Relaxed structures from a DFT study of these cases:
- the reaction O-H* + Ru(tmm)(CO)3 → O-Ru(CO)3(tmm·H)* (Ru(tmm)(CO)3 = tricarbonyl(trimethylenemethane)ruthenium) at a full inhibitor layer of acetylacetone (enol) (bound by Hacac + OH* → C5H7O2* + H2O; 3.6 per nm²), less one molecule per cell, on amorphous Al2O3 with 7.2 OH per nm²
- the reaction [C5H7O2]* + Ru(tmm)(CO)3 → [C5H7O2]Ru(tmm)(CO)2* + CO (Ru(tmm)(CO)3 = tricarbonyl(trimethylenemethane)ruthenium) at a full inhibitor layer of acetylacetone (enol) (bound by Hacac + OH* → C5H7O2* + H2O; 3.6 per nm²), less one molecule per cell, on amorphous Al2O3 with 7.2 OH per nm²
- the reaction Ru(tmm)(CO)3 → Ru(tmm)(CO)2* + CO (Ru(tmm)(CO)3 = tricarbonyl(trimethylenemethane)ruthenium) at a full inhibitor layer of acetylacetone (enol) (bound by Hacac + OH* → C5H7O2* + H2O; 3.6 per nm²) on amorphous Al2O3 with 7.2 OH per nm²
- tricarbonyl(trimethylenemethane)ruthenium adsorbed on a full inhibitor layer of acetylacetone (enol) (bound by Hacac + OH* → C5H7O2* + H2O; 3.6 per nm²), less one molecule per cell, on amorphous Al2O3 with 7.2 OH per nm²
- the reaction Ru(tmm)(CO)3 → Ru(tmm)(CO)2* + CO (Ru(tmm)(CO)3 = tricarbonyl(trimethylenemethane)ruthenium) at a full inhibitor layer of acetylacetone (enol) (bound by Hacac + OH* → C5H7O2* + H2O; 3.6 per nm²), less one molecule per cell, on amorphous Al2O3 with 7.2 OH per nm²
- the reaction [C5H7O2]* + Ru(tmm)(CO)3 → [C5H7O2]Ru(tmm)(CO)2* + CO (Ru(tmm)(CO)3 = tricarbonyl(trimethylenemethane)ruthenium) at a full inhibitor layer of acetylacetone (enol) (bound by Hacac + OH* → C5H7O2* + H2O; 3.6 per nm²) on amorphous Al2O3 with 7.2 OH per nm²
- tricarbonyl(trimethylenemethane)ruthenium adsorbed on a full inhibitor layer of acetylacetone (enol) (bound by Hacac + OH* → C5H7O2* + H2O; 3.6 per nm²) on amorphous Al2O3 with 7.2 OH per nm²
- the reaction O-H* + Ru(tmm)(CO)3 → O-Ru(CO)3(tmm·H)* (Ru(tmm)(CO)3 = tricarbonyl(trimethylenemethane)ruthenium) at a full inhibitor layer of acetylacetone (enol) (bound by Hacac + OH* → C5H7O2* + H2O; 3.6 per nm²) on amorphous Al2O3 with 7.2 OH per nm²

They can include metastable forms and reference structures, such as a clean host or a free molecule. Learned potentials proposed many of the starting structures, and made any amorphous part.

A slab (Al36C27H44O68Ru), relaxed in r2SCAN+rVV10 with the first 52 atoms held:
176
Lattice="10.3634 0 0 -0.0736 10.699 0 0 0 35" pbc="T T F"
H 0.559 4.656 6
H 9.607 0.713 6.199
H 5.632 10.403 6.731
O 0.467 5.129 6.829
O 9.748 10.666 6.761
H 9.216 6.821 7.071
O 5.081 10.394 7.52
H 5.85 3.325 7.611
H 1.074 0.032 7.696
O 8.667 6.339 7.703
O 9.895 2.857 7.856
O 7.309 9.059 7.923
O 7.394 1.112 8.008
O 5.21 2.731 8.013
O 2.407 3.369 8.13
Al 9.449 4.684 8.081
Al 1.776 5.05 8.104
O 2.843 6.349 8.106
Al 8.641 10.293 8.097
O 1.708 0.529 8.281
Al 1.059 2.227 8.485
Al 5.694 1.061 8.626
O 7.882 4.029 8.639
O 9.609 8.793 8.656
Al 8.473 2.212 8.85
Al 5.698 9.097 8.78
Al 8.071 7.672 8.858
O 3.776 9.044 9.201
Al 3.864 3.176 9.336
O 0.419 4.942 9.326
O 9.387 0.712 9.424
Al 3.141 7.388 9.432
O 4.031 1.361 9.509
O 6.329 7.542 9.528
Al 2.936 10.63 9.5
O 5.972 10.427 9.972
Al 6.879 4.149 10.114
O 0.801 2.328 10.245
O 5.134 4.168 10.174
Al 10.305 8.272 10.16
O 1.593 7.613 10.329
O 9.011 7.104 10.36
O 7.605 2.534 10.503
O 2.728 4.054 10.619
Al 0.226 0.58 10.739
O 4.096 6.629 10.674
Al 0.954 4.024 10.781
O 1.936 10.629 10.955
O 7.274 5.504 11.122
Al 5.875 6.843 11.183
O 9.971 9.604 11.252
Al 4.009 4.947 11.604
Al 5.92 10.156 11.655
Al 8.905 5.924 11.752
O 10.032 4.531 11.971
Al 8.074 1.847 12.099
Al 1.965 7.237 12.062
O 9.775 1.331 12.176
O 6.386 8.458 12.191
O 4.392 10.493 12.52
O 6.908 0.623 12.554
O 2.444 5.619 12.551
O 5.23 5.965 12.601
O 0.218 7.383 12.615
O 4.564 3.536 12.743
Al 2.546 10.363 12.66
Al 10.005 9.123 12.886
O 2.775 8.49 13.01
O 2.304 1.367 13.34
O 7.787 3.138 13.315
O 0.895 10.144 13.514
Al 0.326 1.15 13.727
O 8.584 5.854 13.667
Al 3.489 2.563 13.775
Al 6.054 3.265 13.79
Al 7.047 8.466 13.874
Al 9.462 4.202 13.955
O 8.799 8.478 13.966
Al 5.226 0.161 14.098
O 0.244 2.85 14.329
Al 2.231 5.272 14.278
Al 5.131 6.068 14.293
Al 9.985 6.978 14.391
O 5.032 1.861 14.465
H 1.143 3.184 14.619
O 0.535 5.465 14.619
O 9.353 0.512 14.68
O 2.673 3.7 14.789
O 3.483 6.491 14.818
O 6.435 7.137 14.825
Al 2.89 8.225 14.844
O 6.554 9.952 14.755
O 6.039 4.656 14.882
H 0.812 9.038 14.874
O 3.8 9.914 14.981
O 1.031 8.099 15.064
Al 7.506 5.687 15.392
Al 7.973 0.162 15.528
O 8.647 4.289 15.741
H 3.804 10.087 15.953
O 8.994 6.875 16.052
O 7.058 1.575 16.182
H 1.804 0.115 16.345
H 0.034 10.317 16.603
O 3.115 8.325 16.656
C 0.957 0.128 17.036
H 4.477 2.268 17.007
H 5.671 3.542 16.993
O 9.774 1.922 17.124
O 6.709 5.841 17.115
H 1.066 6.728 17.051
O 8.175 10.002 17.104
Al 9.155 3.592 17.243
C 6.434 1.566 17.312
H 4.49 6.025 17.326
C 9.365 6.958 17.302
C 0.614 1.534 17.36
H 2.756 5.802 17.37
H 0.591 8.363 17.383
C 5.391 2.614 17.496
C 0.386 7.33 17.644
O 3.851 0 17.77
C 3.434 7.806 17.774
C 3.582 6.322 17.854
H 1.238 10.318 17.933
C 1.567 2.334 17.985
O 0.235 4.276 18.096
H 2.506 1.866 18.248
C 7.195 6.261 18.209
C 7.636 10.368 18.214
C 6.745 0.664 18.323
C 8.508 6.7 18.345
C 1.261 3.59 18.479
H 7.103 3.733 18.46
H 5.163 2.768 18.553
O 8.033 3.571 18.618
H 0.567 7.167 18.705
C 3.703 10.033 18.819
H 3.663 6.003 18.885
C 3.638 8.609 18.887
H 6.289 0.81 19.287
H 8.888 6.856 19.341
H 5.675 7.167 19.345
H 9.117 9.326 19.334
H 5.677 5.411 19.445
C 6.322 6.286 19.414
H 3.126 3.908 19.483
C 8.092 9.673 19.454
C 2.068 4.141 19.607
H 7.461 8.802 19.644
H 1.912 5.207 19.733
H 3.721 8.139 19.859
H 3.959 1.122 20.004
C 3.737 0.065 20.146
H 6.913 6.342 20.324
H 8.022 10.34 20.31
H 1.73 3.639 20.519
O 0.197 1.083 20.631
C 9.774 1.929 20.59
H 2.664 10.677 20.581
Ru 8.463 3.249 20.856
H 4.367 10.334 20.863
H 5.897 1.894 21.002
C 9.552 4.766 20.982
O 10.16 5.714 21.242
H 5.802 4.29 21.347
C 6.816 1.85 21.574
H 7.137 0.862 21.881
C 6.724 4.234 21.914
C 7.127 2.96 22.407
H 6.987 5.121 22.479
C 8.439 2.93 22.99
H 8.845 1.974 23.3
H 8.768 3.782 23.573
O 3.172 2.065 25.046
C 3.412 2.106 26.145

A slab (Al36C26H44O67Ru), relaxed in r2SCAN+rVV10 with the first 52 atoms held:
174
Lattice="10.3634 0 0 -0.0736 10.699 0 0 0 35" pbc="T T F"
H 0.559 4.656 6
H 9.607 0.713 6.199
H 5.632 10.403 6.731
O 0.467 5.129 6.829
O 9.748 10.666 6.761
H 9.216 6.821 7.071
O 5.081 10.394 7.52
H 5.85 3.325 7.611
H 1.074 0.032 7.696
O 8.667 6.339 7.703
O 9.895 2.857 7.856
O 7.309 9.059 7.923
O 7.394 1.112 8.008
O 5.21 2.731 8.013
O 2.407 3.369 8.13
Al 9.449 4.684 8.081
Al 1.776 5.05 8.104
O 2.843 6.349 8.106
Al 8.641 10.293 8.097
O 1.708 0.529 8.281
Al 1.059 2.227 8.485
Al 5.694 1.061 8.626
O 7.882 4.029 8.639
O 9.609 8.793 8.656
Al 8.473 2.212 8.85
Al 5.698 9.097 8.78
Al 8.071 7.672 8.858
O 3.776 9.044 9.201
Al 3.864 3.176 9.336
O 0.419 4.942 9.326
O 9.387 0.712 9.424
Al 3.141 7.388 9.432
O 4.031 1.361 9.509
O 6.329 7.542 9.528
Al 2.936 10.63 9.5
O 5.972 10.427 9.972
Al 6.879 4.149 10.114
O 0.801 2.328 10.245
O 5.134 4.168 10.174
Al 10.305 8.272 10.16
O 1.593 7.613 10.329
O 9.011 7.104 10.36
O 7.605 2.534 10.503
O 2.728 4.054 10.619
Al 0.226 0.58 10.739
O 4.096 6.629 10.674
Al 0.954 4.024 10.781
O 1.936 10.629 10.955
O 7.274 5.504 11.122
Al 5.875 6.843 11.183
O 9.971 9.604 11.252
Al 4.009 4.947 11.604
Al 5.921 10.155 11.654
Al 8.905 5.924 11.751
O 10.031 4.53 11.971
Al 8.073 1.848 12.099
Al 1.967 7.237 12.06
O 9.773 1.33 12.179
O 6.387 8.458 12.191
O 4.392 10.495 12.515
O 6.904 0.624 12.556
O 2.446 5.619 12.551
O 5.23 5.966 12.602
O 0.22 7.381 12.613
O 4.564 3.538 12.743
Al 2.547 10.366 12.66
Al 10.012 9.122 12.886
O 2.775 8.491 13.007
O 2.305 1.371 13.339
O 7.788 3.139 13.315
O 0.898 10.146 13.513
Al 0.328 1.149 13.729
O 8.585 5.853 13.667
Al 3.489 2.565 13.776
Al 6.055 3.269 13.79
Al 7.049 8.466 13.873
Al 9.462 4.201 13.954
O 8.802 8.478 13.965
Al 5.232 0.166 14.09
O 0.244 2.85 14.332
Al 2.233 5.275 14.278
Al 5.131 6.071 14.295
Al 9.985 6.977 14.388
O 5.035 1.864 14.464
H 1.144 3.185 14.622
O 0.536 5.464 14.617
O 9.361 0.51 14.69
O 2.677 3.704 14.791
O 3.484 6.496 14.82
O 6.438 7.138 14.826
Al 2.891 8.231 14.839
O 6.556 9.952 14.751
O 6.039 4.659 14.884
H 0.8 9.038 14.903
O 3.801 9.92 14.97
O 1.03 8.098 15.065
Al 7.508 5.687 15.393
Al 7.973 0.159 15.529
O 8.646 4.286 15.74
H 3.802 10.103 15.941
O 9 6.872 16.052
O 7.058 1.575 16.179
H 1.788 0.031 16.422
O 3.111 8.342 16.652
H 0 10.275 16.657
H 4.5 2.31 16.984
H 5.708 3.568 17.015
H 1.076 6.687 17.031
C 0.924 0.087 17.086
O 9.761 1.904 17.135
O 6.719 5.844 17.118
O 8.155 9.991 17.103
Al 9.161 3.582 17.238
C 6.444 1.577 17.313
H 4.525 6.062 17.339
C 9.381 6.94 17.3
C 0.602 1.51 17.357
H 2.793 5.825 17.374
H 0.628 8.325 17.387
C 5.41 2.634 17.497
C 0.409 7.292 17.636
O 3.851 0.029 17.739
C 3.45 7.836 17.769
C 1.578 2.316 17.935
C 3.611 6.354 17.86
H 1.168 10.305 18.014
O 0.254 4.262 18.07
H 2.521 1.847 18.182
C 7.211 6.254 18.213
C 7.628 10.368 18.216
C 6.756 0.68 18.329
C 8.528 6.682 18.347
C 1.287 3.576 18.43
H 7.121 3.716 18.484
H 5.166 2.773 18.553
O 8.057 3.575 18.628
H 0.595 7.114 18.693
C 3.716 10.071 18.795
H 3.69 6.044 18.894
C 3.661 8.648 18.875
H 6.309 0.836 19.295
H 8.915 6.827 19.342
H 9.108 9.331 19.341
H 3.178 3.915 19.37
C 6.344 6.279 19.422
H 5.704 7.166 19.364
C 2.121 4.123 19.54
H 5.69 5.409 19.451
C 8.076 9.661 19.451
H 7.456 8.777 19.613
H 1.949 5.183 19.69
H 3.758 8.186 19.849
H 3.999 1.166 19.966
C 3.746 0.116 20.114
H 6.939 6.324 20.33
H 7.982 10.311 20.318
H 2.734 0.064 20.526
H 1.83 3.598 20.455
O 0.222 1.053 20.592
C 9.812 1.912 20.566
Ru 8.519 3.244 20.855
H 4.346 10.373 20.851
H 5.947 1.9 21.036
C 9.627 4.749 20.968
O 10.252 5.686 21.226
H 5.873 4.299 21.373
C 6.876 1.856 21.592
H 7.2 0.868 21.898
C 6.801 4.241 21.93
C 7.201 2.965 22.423
H 7.072 5.127 22.493
C 8.519 2.929 22.99
H 8.923 1.972 23.3
H 8.858 3.782 23.566

A slab (Al36C20H38O65), relaxed in r2SCAN+rVV10 with the first 52 atoms held:
159
Lattice="10.3634 0 0 -0.0736 10.699 0 0 0 30" pbc="T T F"
H 0.559 4.656 6
H 9.607 0.713 6.199
H 5.632 10.403 6.731
O 0.467 5.129 6.829
O 9.748 10.666 6.761
H 9.216 6.821 7.071
O 5.081 10.394 7.52
H 5.85 3.325 7.611
H 1.074 0.032 7.696
O 8.667 6.339 7.703
O 9.895 2.857 7.856
O 7.309 9.059 7.923
O 7.394 1.112 8.008
O 5.21 2.731 8.013
O 2.407 3.369 8.13
Al 9.449 4.684 8.081
Al 1.776 5.05 8.104
O 2.843 6.349 8.106
Al 8.641 10.293 8.097
O 1.708 0.529 8.281
Al 1.059 2.227 8.485
Al 5.694 1.061 8.626
O 7.882 4.029 8.639
O 9.609 8.793 8.656
Al 8.473 2.212 8.85
Al 5.698 9.097 8.78
Al 8.071 7.672 8.858
O 3.776 9.044 9.201
Al 3.864 3.176 9.336
O 0.419 4.942 9.326
O 9.387 0.712 9.424
Al 3.141 7.388 9.432
O 4.031 1.361 9.509
O 6.329 7.542 9.528
Al 2.936 10.63 9.5
O 5.972 10.427 9.972
Al 6.879 4.149 10.114
O 0.801 2.328 10.245
O 5.134 4.168 10.174
Al 10.305 8.272 10.16
O 1.593 7.613 10.329
O 9.011 7.104 10.36
O 7.605 2.534 10.503
O 2.728 4.054 10.619
Al 0.226 0.58 10.739
O 4.096 6.629 10.674
Al 0.954 4.024 10.781
O 1.936 10.629 10.955
O 7.274 5.504 11.122
Al 5.875 6.843 11.183
O 9.971 9.604 11.252
Al 4.009 4.947 11.604
Al 5.906 10.121 11.649
Al 8.881 5.947 11.723
O 10.03 4.579 11.924
Al 8.032 1.827 12.089
Al 2.004 7.267 12.06
O 9.724 1.275 12.221
O 6.417 8.442 12.204
O 2.476 5.645 12.534
O 4.407 10.489 12.534
O 6.872 0.593 12.579
O 5.234 5.971 12.605
O 0.281 7.418 12.631
O 4.554 3.53 12.726
Al 2.553 10.41 12.69
Al 10.098 9.121 12.892
O 2.737 8.549 13.038
O 7.723 3.161 13.188
O 2.356 1.38 13.379
O 8.626 5.936 13.589
O 0.837 10.24 13.582
Al 6.055 3.288 13.743
Al 0.331 1.224 13.764
Al 3.538 2.566 13.819
Al 9.584 4.324 13.8
Al 7.117 8.445 13.887
O 0.382 2.983 14.031
O 8.874 8.546 14.005
Al 5.393 0.198 14.059
Al 2.294 5.318 14.259
Al 5.172 6.096 14.302
Al 10.017 7.007 14.392
O 5.101 1.879 14.481
H 1.218 3.26 14.504
O 0.589 5.505 14.545
O 2.743 3.757 14.798
O 3.518 6.554 14.801
O 6.519 7.107 14.84
O 6.702 9.947 14.76
O 6.037 4.65 14.858
Al 2.919 8.293 14.872
O 3.945 9.901 14.989
O 9.357 1.09 15.053
O 1.052 8.094 15.141
O 8.708 4.148 15.439
Al 7.551 5.568 15.364
H 0.627 8.883 15.526
Al 8 10.664 15.785
H 3.997 10.065 15.955
O 9.046 6.696 16.062
O 7.387 1.627 16.187
Al 8.99 2.567 16.162
O 9.497 9.718 16.481
O 0.413 2.569 16.73
O 3.209 8.326 16.7
H 6.698 1.771 16.839
H 2.834 3.376 16.948
H 1.49 10.586 16.925
H 0.899 5.562 17.042
O 6.793 5.654 17.111
H 1.111 7.29 17.057
H 2.932 5.791 17.19
C 9.482 6.545 17.287
O 7.126 10.07 17.416
H 4.639 5.982 17.453
C 0.568 6.483 17.535
C 9.915 10.101 17.64
H 2.852 1.841 17.785
C 0.982 2.865 17.836
C 2.47 2.867 17.844
C 3.657 6.269 17.838
C 3.527 7.761 17.8
C 1.012 10.213 17.831
O 8.509 2.923 17.992
O 3.949 10.663 17.955
H 1.451 9.241 18.057
C 7.299 5.973 18.223
C 8.635 6.353 18.359
H 0.789 6.421 18.597
C 7.677 10.216 18.551
H 1.314 0.184 18.658
H 2.867 3.327 18.749
C 9.057 10.38 18.696
H 3.559 5.886 18.853
C 3.721 8.518 18.948
C 0.26 3.134 19.003
C 9.23 3.095 19.025
C 3.781 9.949 18.954
H 9.068 6.387 19.348
H 5.794 5.026 19.412
C 6.435 5.907 19.443
H 5.785 6.788 19.445
H 6.204 0.387 19.699
H 6.163 9.336 19.74
H 9.478 10.631 19.66
C 6.798 10.224 19.756
H 0.798 3.328 19.921
H 3.778 8 19.899
H 3.943 0.969 20.25
H 7.451 3.39 20.173
C 8.508 3.199 20.338
C 3.593 10.616 20.308
H 7.03 5.915 20.353
H 2.539 10.546 20.594
H 7.371 10.261 20.68
H 8.607 2.251 20.874
H 8.939 3.976 20.972
H 4.169 10.12 21.092

A slab (Al36C27H44O68Ru), relaxed in r2SCAN+rVV10 with the first 52 atoms held:
176
Lattice="10.3634 0 0 -0.0736 10.699 0 0 0 35" pbc="T T F"
H 0.559 4.656 6
H 9.607 0.713 6.199
H 5.632 10.403 6.731
O 0.467 5.129 6.829
O 9.748 10.666 6.761
H 9.216 6.821 7.071
O 5.081 10.394 7.52
H 5.85 3.325 7.611
H 1.074 0.032 7.696
O 8.667 6.339 7.703
O 9.895 2.857 7.856
O 7.309 9.059 7.923
O 7.394 1.112 8.008
O 5.21 2.731 8.013
O 2.407 3.369 8.13
Al 9.449 4.684 8.081
Al 1.776 5.05 8.104
O 2.843 6.349 8.106
Al 8.641 10.293 8.097
O 1.708 0.529 8.281
Al 1.059 2.227 8.485
Al 5.694 1.061 8.626
O 7.882 4.029 8.639
O 9.609 8.793 8.656
Al 8.473 2.212 8.85
Al 5.698 9.097 8.78
Al 8.071 7.672 8.858
O 3.776 9.044 9.201
Al 3.864 3.176 9.336
O 0.419 4.942 9.326
O 9.387 0.712 9.424
Al 3.141 7.388 9.432
O 4.031 1.361 9.509
O 6.329 7.542 9.528
Al 2.936 10.63 9.5
O 5.972 10.427 9.972
Al 6.879 4.149 10.114
O 0.801 2.328 10.245
O 5.134 4.168 10.174
Al 10.305 8.272 10.16
O 1.593 7.613 10.329
O 9.011 7.104 10.36
O 7.605 2.534 10.503
O 2.728 4.054 10.619
Al 0.226 0.58 10.739
O 4.096 6.629 10.674
Al 0.954 4.024 10.781
O 1.936 10.629 10.955
O 7.274 5.504 11.122
Al 5.875 6.843 11.183
O 9.971 9.604 11.252
Al 4.009 4.947 11.604
Al 5.904 10.108 11.643
Al 8.874 5.953 11.721
O 10.021 4.593 11.904
Al 8.027 1.831 12.082
Al 2.01 7.281 12.078
O 9.711 1.263 12.205
O 6.444 8.437 12.198
O 6.827 0.632 12.545
O 2.494 5.657 12.538
O 4.402 10.455 12.542
O 5.233 5.984 12.614
O 4.558 3.529 12.727
O 0.292 7.432 12.654
Al 2.547 10.397 12.692
Al 10.09 9.122 12.898
O 2.726 8.552 13.095
O 7.728 3.172 13.176
O 2.39 1.351 13.414
O 8.625 5.939 13.59
O 0.832 10.239 13.582
Al 0.31 1.216 13.749
Al 6.061 3.293 13.739
Al 3.547 2.569 13.832
Al 9.586 4.323 13.767
O 0.405 2.987 13.918
Al 7.138 8.436 13.888
Al 5.43 0.213 14.014
O 8.899 8.535 14.05
Al 2.306 5.315 14.257
Al 5.184 6.109 14.314
Al 10.028 7.004 14.414
O 5.114 1.874 14.483
H 1.202 3.246 14.455
O 0.598 5.501 14.504
O 6.745 9.978 14.665
O 2.762 3.764 14.807
O 3.524 6.571 14.831
O 6.049 4.656 14.851
O 6.537 7.112 14.862
O 9.312 1.069 14.973
Al 2.928 8.284 14.951
O 4.053 9.778 15.057
O 1.075 8.088 15.242
O 8.737 4.121 15.417
Al 7.574 5.551 15.361
H 0.661 8.864 15.656
Al 7.967 10.694 15.79
H 4.305 9.832 15.992
Al 9.047 2.538 16.12
O 9.101 6.624 16.097
H 2.559 0.915 16.305
O 7.431 1.647 16.26
O 0.526 2.465 16.455
O 9.4 9.875 16.674
H 0.866 4.974 16.865
H 3.172 5.588 16.888
H 1.271 6.686 16.856
H 6.811 1.802 16.979
H 3.151 2.393 17.026
O 3.192 8.323 16.964
O 6.85 5.589 17.116
O 6.827 9.957 17.15
C 2.53 1.513 17.222
C 9.601 6.192 17.24
H 4.776 6.082 17.326
C 0.683 5.933 17.365
C 1.126 1.952 17.458
C 3.739 6.076 17.673
C 3.305 7.494 17.94
C 9.501 9.609 17.932
H 1.281 9.736 17.853
O 8.848 2.804 17.99
H 2.93 0.936 18.053
C 7.442 5.637 18.234
C 8.81 5.899 18.33
C 7.12 9.502 18.298
H 0.976 5.843 18.41
O 5.708 2.1 18.505
H 5.73 7.982 18.489
H 0.631 8.215 18.453
C 0.487 9.296 18.451
H 3.687 5.468 18.574
C 0.507 1.827 18.703
C 8.423 9.492 18.793
C 9.586 2.324 18.918
C 6.017 8.872 19.052
H 5.148 9.526 19.075
H 9.31 5.696 19.267
C 3.063 7.773 19.299
C 5.102 1.654 19.383
H 6.312 4.276 19.393
H 1.059 1.393 19.523
C 6.652 5.312 19.461
H 5.762 5.939 19.514
H 0.576 9.631 19.483
O 3.24 10.115 19.737
H 8.607 9.16 19.806
H 2.972 6.87 19.894
H 6.301 8.578 20.061
C 2.945 8.937 20.092
H 8.092 1.681 20.271
C 8.985 2.312 20.289
H 7.242 5.447 20.366
H 8.66 3.321 20.549
C 2.928 2.499 20.826
Ru 4.204 1.126 20.93
O 2.304 3.469 20.902
H 9.679 1.947 21.043
C 2.468 8.707 21.506
H 6.825 0.112 21.556
H 1.788 7.857 21.565
H 6.419 2.525 21.875
H 1.98 9.61 21.873
C 5.756 10.634 21.944
H 5.488 9.596 22.109
H 3.316 8.499 22.163
C 5.44 2.282 22.272
C 5.202 0.941 22.736
H 4.929 3.098 22.77
C 3.859 0.697 23.143
H 3.493 10.384 23.389
H 3.326 1.484 23.661
O 9.374 9.305 25.131
C 9.09 9.695 26.148

A slab (Al36C26H44O67Ru), relaxed in r2SCAN+rVV10 with the first 52 atoms held:
174
Lattice="10.3634 0 0 -0.0736 10.699 0 0 0 35" pbc="T T F"
H 0.559 4.656 6
H 9.607 0.713 6.199
H 5.632 10.403 6.731
O 0.467 5.129 6.829
O 9.748 10.666 6.761
H 9.216 6.821 7.071
O 5.081 10.394 7.52
H 5.85 3.325 7.611
H 1.074 0.032 7.696
O 8.667 6.339 7.703
O 9.895 2.857 7.856
O 7.309 9.059 7.923
O 7.394 1.112 8.008
O 5.21 2.731 8.013
O 2.407 3.369 8.13
Al 9.449 4.684 8.081
Al 1.776 5.05 8.104
O 2.843 6.349 8.106
Al 8.641 10.293 8.097
O 1.708 0.529 8.281
Al 1.059 2.227 8.485
Al 5.694 1.061 8.626
O 7.882 4.029 8.639
O 9.609 8.793 8.656
Al 8.473 2.212 8.85
Al 5.698 9.097 8.78
Al 8.071 7.672 8.858
O 3.776 9.044 9.201
Al 3.864 3.176 9.336
O 0.419 4.942 9.326
O 9.387 0.712 9.424
Al 3.141 7.388 9.432
O 4.031 1.361 9.509
O 6.329 7.542 9.528
Al 2.936 10.63 9.5
O 5.972 10.427 9.972
Al 6.879 4.149 10.114
O 0.801 2.328 10.245
O 5.134 4.168 10.174
Al 10.305 8.272 10.16
O 1.593 7.613 10.329
O 9.011 7.104 10.36
O 7.605 2.534 10.503
O 2.728 4.054 10.619
Al 0.226 0.58 10.739
O 4.096 6.629 10.674
Al 0.954 4.024 10.781
O 1.936 10.629 10.955
O 7.274 5.504 11.122
Al 5.875 6.843 11.183
O 9.971 9.604 11.252
Al 4.009 4.947 11.604
Al 5.903 10.108 11.643
Al 8.874 5.953 11.72
O 10.021 4.592 11.903
Al 8.027 1.831 12.082
Al 2.011 7.281 12.077
O 9.711 1.262 12.207
O 6.443 8.437 12.197
O 6.827 0.631 12.546
O 2.495 5.657 12.539
O 4.401 10.456 12.542
O 5.233 5.985 12.615
O 4.558 3.529 12.727
O 0.292 7.431 12.652
Al 2.546 10.397 12.692
Al 10.09 9.122 12.898
O 2.727 8.551 13.094
O 7.727 3.17 13.177
O 2.388 1.351 13.412
O 8.624 5.939 13.589
O 0.833 10.238 13.582
Al 6.061 3.291 13.742
Al 0.311 1.215 13.75
Al 3.546 2.569 13.831
Al 9.587 4.324 13.766
O 0.403 2.986 13.921
Al 7.138 8.436 13.887
Al 5.427 0.212 14.015
O 8.898 8.533 14.047
Al 2.307 5.316 14.257
Al 5.184 6.109 14.315
Al 10.029 7.004 14.412
O 5.111 1.873 14.483
H 1.201 3.246 14.457
O 0.598 5.5 14.498
O 6.742 9.976 14.666
O 2.761 3.764 14.807
O 3.524 6.572 14.834
O 6.049 4.657 14.852
O 6.538 7.112 14.863
O 9.319 1.065 14.983
Al 2.926 8.286 14.951
O 4.049 9.782 15.055
O 1.073 8.087 15.239
O 8.738 4.124 15.416
Al 7.575 5.553 15.36
H 0.659 8.862 15.656
Al 8.031 0.002 15.788
H 4.295 9.842 15.992
Al 9.041 2.54 16.117
O 9.11 6.62 16.096
O 7.416 1.66 16.228
H 2.534 0.912 16.281
O 0.516 2.487 16.465
O 9.373 9.856 16.67
H 1.288 6.657 16.834
H 6.785 1.82 16.936
H 0.877 4.946 16.854
H 3.202 5.604 16.901
H 3.128 2.374 17.031
O 3.181 8.337 16.965
O 6.859 5.595 17.117
C 2.506 1.491 17.21
C 9.616 6.172 17.23
O 6.803 9.996 17.157
C 0.699 5.908 17.348
H 4.794 6.126 17.344
C 1.104 1.929 17.453
C 3.756 6.104 17.687
C 3.298 7.515 17.945
C 9.472 9.583 17.928
H 1.25 9.722 17.873
H 2.904 0.896 18.028
O 8.827 2.776 17.99
C 7.458 5.625 18.231
C 8.83 5.87 18.321
C 7.09 9.53 18.302
H 0.996 5.823 18.392
H 0.603 8.168 18.384
C 0.453 9.247 18.44
O 5.67 2.114 18.456
H 5.711 8.008 18.538
H 3.711 5.499 18.591
C 0.471 1.758 18.686
C 8.395 9.484 18.791
C 9.552 2.26 18.909
H 5.103 9.572 19.044
C 5.978 8.927 19.064
C 5.06 1.681 19.338
H 9.333 5.652 19.252
C 3.046 7.798 19.302
H 6.277 4.287 19.367
H 1.013 1.29 19.494
C 6.671 5.301 19.46
H 5.815 5.972 19.544
H 0.532 9.526 19.489
O 3.191 10.145 19.722
H 8.573 9.146 19.802
H 2.966 6.898 19.902
H 6.248 8.677 20.089
C 2.913 8.966 20.087
H 7.972 1.736 20.22
C 8.946 2.226 20.277
H 7.278 5.381 20.359
H 8.772 3.249 20.62
C 2.867 2.559 20.72
O 2.246 3.532 20.764
Ru 4.137 1.186 20.883
H 9.58 1.712 20.997
C 2.441 8.742 21.503
H 6.749 0.19 21.609
H 1.81 7.857 21.581
H 6.333 2.607 21.844
H 1.901 9.624 21.846
C 5.741 0.021 21.968
C 5.344 2.376 22.223
H 3.296 8.601 22.17
H 5.398 9.687 22.156
C 5.092 1.047 22.716
H 4.823 3.206 22.686
C 3.739 0.816 23.095
H 3.361 10.512 23.359
H 3.194 1.619 23.576
